Relaxed crystal structures

ScInS3 (R3m), relaxed in optB86b-vdW:
{"group": "R3m", "cell": {"a": 3.833, "c": 27.346}, "sites": [["Sc", "3a", 0, 0, 0.7123], ["In", "3a", 0, 0, 0.5224], ["S", "3a", 0, 0, 0.0013], ["S", "3a", 0, 0, 0.4338], ["S", "3a", 0, 0, 0.2312]]}

Bi3InS6 (P21/m), relaxed in optB86b-vdW:
{"group": "P2_1/m", "cell": {"a": 9.81, "b": 3.987, "c": 13.038, "beta": 90.23}, "sites": [["Bi", "2e", 0.0107, 0.25, 0.3444], ["Bi", "2e", 0.5251, 0.25, 0.1447], ["Bi", "2e", 0.6665, 0.25, 0.547], ["In", "2e", 0.1568, 0.25, 0.9624], ["S", "2e", 0.145, 0.25, 0.5276], ["S", "2e", 0.3048, 0.25, 0.7975], ["S", "2e", 0.4861, 0.25, 0.3681], ["S", "2e", 0.666, 0.25, 0.9656], ["S", "2e", 0.8224, 0.25, 0.7192], ["S", "2e", 0.9867, 0.25, 0.1136]]}

Ca2In2S5 (P-3m1), relaxed in optB86b-vdW:
{"group": "P-3m1", "cell": {"a": 4.019, "c": 16.096}, "sites": [["Ca", "2d", "1/3", "2/3", 0.1018], ["In", "2d", "1/3", "2/3", 0.6576], ["S", "1a", 0, 0, 0], ["S", "2d", "1/3", "2/3", 0.4091], ["S", "2d", "1/3", "2/3", 0.8056]]}

InSiS3 (R-3), relaxed in optB86b-vdW:
{"group": "R-3", "cell": {"a": 6.232, "c": 19.421}, "sites": [["In", "6c", 0, 0, 0.3335], ["Si", "6c", 0, 0, 0.0585], ["S", "18f", 0.3336, 0.0006, 0.0875]]}
